Relaxed crystal structures

WAl3 (C2), relaxed in r2SCAN:
{"group": "C2", "cell": {"a": 4.89, "b": 8.387, "c": 18.069, "beta": 97.43}, "sites": [["W", "4c", 0.702, 0.25, 0.0564], ["Al", "4c", 0.7098, 0.5799, 0.0634], ["Al", "4c", 0.705, 0.9234, 0.0638], ["W", "4c", 0.5445, 0.0257, 0.1936], ["Al", "4c", 0.5453, 0.3588, 0.1845], ["Al", "4c", 0.531, 0.6905, 0.1842], ["W", "4c", 0.4095, 0.2059, 0.3052], ["Al", "4c", 0.4254, 0.5373, 0.3106], ["Al", "4c", 0.4091, 0.8658, 0.3115], ["Al", "4c", 0.7945, 0.2064, 0.4349], ["Al", "4c", 0.8076, 0.5432, 0.4344], ["Al", "4c", 0.8048, 0.8705, 0.435]]}

WAl2 (P6222), no spin, relaxed in r2SCAN:
{"group": "P6_222", "cell": {"a": 4.834, "c": 6.757}, "sites": [["W", "3d", 0.5, 0, 0.5], ["Al", "6j", 0.1685, 0.337, 0.5]]}

WAl3 (C2/m), relaxed in r2SCAN:
{"group": "C2/m", "cell": {"a": 4.745, "b": 8.591, "c": 9.194, "beta": 102.66}, "sites": [["W", "2a", 0, 0, 0], ["Al", "4g", 0, 0.334, 0], ["W", "4i", 0.7221, 0, 0.2475], ["Al", "8j", 0.728, 0.3322, 0.2458], ["Al", "2d", 0, 0.5, 0.5], ["Al", "4h", 0, 0.1569, 0.5]]}

WAl3 (C2), no spin, relaxed in r2SCAN:
{"group": "C2", "cell": {"a": 4.918, "b": 8.343, "c": 8.971, "beta": 97.39}, "sites": [["W", "2a", 0, 0, 0], ["Al", "2a", 0, 0.3363, 0], ["Al", "2a", 0, 0.6688, 0], ["W", "4c", 0.2711, 0.212, 0.2537], ["Al", "4c", 0.2665, 0.5393, 0.2447], ["Al", "4c", 0.2662, 0.8722, 0.2468], ["Al", "2b", 0, 0.5507, 0.5], ["Al", "2b", 0, 0.2088, 0.5], ["Al", "2b", 0, 0.8697, 0.5]]}

WAl3 (C2/m), relaxed in r2SCAN:
{"group": "C2/m", "cell": {"a": 9.144, "b": 3.647, "c": 29.119, "beta": 98.02}, "sites": [["W", "4i", 0.0856, 0, 0.0538], ["W", "4i", 0.971, 0, 0.1706], ["W", "4i", 0.8557, 0, 0.2876], ["W", "4i", 1.0248, 0, 0.3943], ["Al", "4i", 0.3648, 0, 0.0146], ["Al", "4i", 0.8011, 0, 0.0762], ["Al", "4i", 0.5205, 0, 0.1092], ["Al", "4i", 0.2484, 0, 0.1399], ["Al", "4i", 0.6934, 0, 0.2014], ["Al", "4i", 0.4212, 0, 0.2321], ["Al", "4i", 0.1404, 0, 0.2651], ["Al", "4i", 0.576, 0, 0.3267], ["Al", "4i", 0.3056, 0, 0.3558], ["Al", "4i", 0.7356, 0, 0.417], ["Al", "4i", 0.4439, 0, 0.4521], ["Al", "4i", 0.1557, 0, 0.4815]]}

WP3 (Pnma), relaxed in r2SCAN:
{"group": "Pnma", "cell": {"a": 15.729, "b": 3.133, "c": 5.25}, "sites": [["W", "4c", 0.3522, 0.25, 0.3472], ["P", "4c", 0.7047, 0.25, -0.0249], ["P", "4c", 0.6182, 0.25, 0.3191], ["P", "4c", 0.4885, 0.25, 0.1462]]}

WSi3 (Cmcm), relaxed in r2SCAN:
{"group": "Cmcm", "cell": {"a": 3.196, "b": 22.132, "c": 3.198}, "sites": [["W", "4c", 0, 0.1619, 0.25], ["Si", "4c", 0, 0.0428, 0.25], ["Si", "4c", 0, 0.3986, 0.25], ["Si", "4c", 0, 0.28, 0.25]]}

WAl3 (C2/m), relaxed in r2SCAN:
{"group": "C2/m", "cell": {"a": 9.122, "b": 3.655, "c": 43.303, "beta": 91.49}, "sites": [["W", "4i", 0.0661, 0, 0.0358], ["W", "4i", 0.9091, 0, 0.1136], ["W", "4i", 0.7514, 0, 0.1915], ["W", "4i", 0.8803, 0, 0.2613], ["W", "4i", 0.7232, 0, 0.3386], ["W", "4i", 0.8511, 0, 0.4065], ["Al", "4i", 0.3593, 0, 0.0097], ["Al", "4i", 0.7735, 0, 0.0508], ["Al", "4i", 0.481, 0, 0.0727], ["Al", "4i", 0.1977, 0, 0.0932], ["Al", "4i", 0.6205, 0, 0.134], ["Al", "4i", 0.3368, 0, 0.1546], ["Al", "4i", 0.045, 0, 0.1763], ["Al", "4i", 0.4569, 0, 0.2173], ["Al", "4i", 0.1748, 0, 0.237], ["Al", "4i", 0.5882, 0, 0.2784], ["Al", "4i", 0.3011, 0, 0.2997], ["Al", "4i", 0.0151, 0, 0.3206], ["Al", "4i", 0.4285, 0, 0.3618], ["Al", "4i", 0.1459, 0, 0.3818], ["Al", "4i", 0.5532, 0, 0.422], ["Al", "4i", 0.2526, 0, 0.4454], ["Al", "4i", 0.9536, 0, 0.4658], ["Al", "4i", 0.6478, 0, 0.4905]]}

WBe3 (P-3m1), relaxed in r2SCAN:
{"group": "P-3m1", "cell": {"a": 4.465, "c": 22.987}, "sites": [["W", "2d", "1/3", "2/3", 0.0189], ["W", "2d", "1/3", "2/3", 0.1352], ["W", "2c", 0, 0, 0.1761], ["W", "2c", 0, 0, 0.2936], ["W", "2d", "2/3", "1/3", 0.3377], ["Be", "6i", 0.8327, 0.1673, 0.0781], ["Be", "2d", "2/3", "1/3", 0.1574], ["Be", "6i", 0.5013, 0.4987, 0.2359], ["Be", "2d", "1/3", "2/3", 0.3127], ["Be", "6i", 0.1658, 0.8342, 0.3858], ["Be", "6i", 0.8328, 0.1672, 0.4597], ["Be", "2d", "1/3", "2/3", 0.4637]]}
